Relaxed structures: Immm K2PtS2(011) on F-43m InP(110)

6 cells of K2PtS2(011) on 5 of InP(110), with [100] along [1-1-2]; the film is strained by +0.7% and −3.8% in the plane and +1.6% along its normal. The learned potential PET-MAD placed the film on the substrate, for up to three pairs of terminations. DFT then relaxed up to 6 Å on each side of the interface, with the rest of the substrate held and the rest of the film rigid, and the same atoms of each slab alone.

The strained slab of Immm K2PtS2(011) alone (48 K, 24 Pt and 48 S atoms), relaxed in r2SCAN+rVV10:
120
Lattice="4.162 5.886 0 -12.4861 11.772 0 0 0 33.6" pbc="T T F"
K 0.471 3.186 6.619
K -5.077 5.15 6.619
K 2.552 6.128 6.621
K -2.996 8.092 6.62
K -8.545 10.054 6.619
K -6.465 12.997 6.621
S -2.591 3.203 6.964
S -0.51 6.146 6.965
S -6.058 8.11 6.964
S -3.977 11.053 6.965
S -9.527 13.015 6.965
S -7.445 15.957 6.965
Pt -2.24 5.169 8.241
Pt -0.158 8.113 8.241
Pt -5.707 10.076 8.241
Pt -11.257 12.038 8.241
Pt -3.625 13.02 8.241
Pt -9.175 14.981 8.241
S 1.545 2.255 9.498
S -4.005 4.215 9.498
S 3.626 5.197 9.499
S -1.924 7.158 9.498
S -7.473 9.122 9.499
S -5.391 12.065 9.498
K -1.544 2.328 10.027
K 0.537 5.27 10.028
K -5.013 7.231 10.027
K -2.932 10.174 10.028
K -8.481 12.137 10.027
K -6.399 15.081 10.028
K -2.78 5.54 12.188
K -0.699 8.483 12.188
K -6.249 10.445 12.188
K -11.798 12.407 12.188
K -4.168 13.388 12.188
K -9.717 15.35 12.188
S -0.299 3.662 12.703
S -5.848 5.624 12.703
S 1.782 6.605 12.703
S -3.767 8.567 12.703
S -9.317 10.529 12.703
S -7.235 13.472 12.703
Pt -2.067 2.717 13.948
Pt 0.014 5.66 13.948
Pt -5.535 7.622 13.948
Pt -3.454 10.565 13.948
Pt -9.003 12.527 13.948
Pt -6.922 15.47 13.948
S -1.753 4.715 15.191
S 0.328 7.658 15.191
S -5.221 9.62 15.191
S -10.771 11.582 15.191
S -3.14 12.563 15.191
S -8.689 14.525 15.191
K 0.73 2.837 15.708
K -4.819 4.799 15.708
K 2.811 5.78 15.708
K -2.738 7.742 15.708
K -8.288 9.704 15.708
K -6.207 12.647 15.708
K -2.604 3.142 17.9
K -0.523 6.085 17.9
K -6.072 8.047 17.9
K -3.991 10.99 17.9
K -9.541 12.952 17.9
K -7.46 15.895 17.9
S -0.122 1.264 18.415
S 1.959 4.207 18.415
S -3.591 6.169 18.415
S -1.51 9.112 18.415
S -7.059 11.074 18.415
S -4.978 14.017 18.415
Pt 0.191 3.262 19.659
Pt -5.359 5.224 19.659
Pt 2.272 6.205 19.659
Pt -3.278 8.167 19.659
Pt -8.827 10.129 19.659
Pt -6.746 13.072 19.659
S -1.576 2.317 20.903
S 0.505 5.26 20.903
S -5.045 7.222 20.903
S -2.964 10.165 20.903
S -8.513 12.127 20.903
S -6.432 15.07 20.903
K -2.562 5.343 21.419
K -0.481 8.287 21.419
K -6.03 10.248 21.419
K -11.58 12.21 21.419
K -3.949 13.191 21.419
K -9.499 15.153 21.419
K -0.323 3.655 23.56
K -5.872 5.617 23.56
K 1.758 6.598 23.56
K -3.791 8.56 23.56
K -9.341 10.523 23.56
K -7.26 13.466 23.56
S -3.402 3.722 24.092
S -1.321 6.665 24.092
S -6.87 8.627 24.092
S -4.789 11.57 24.092
S -10.338 13.532 24.092
S -8.258 16.475 24.092
Pt 0.375 0.811 25.337
Pt 2.456 3.754 25.337
Pt -3.094 5.716 25.337
Pt -1.013 8.659 25.337
Pt -6.562 10.621 25.337
Pt -4.481 13.564 25.337
S 0.724 2.775 26.603
S -4.826 4.737 26.603
S 2.805 5.718 26.603
S -2.745 7.679 26.603
S -8.294 9.642 26.603
S -6.213 12.584 26.603
K -2.335 2.778 26.997
K -0.254 5.721 26.997
K -5.804 7.683 26.997
K -3.723 10.626 26.997
K -9.272 12.588 26.997
K -7.191 15.531 26.997
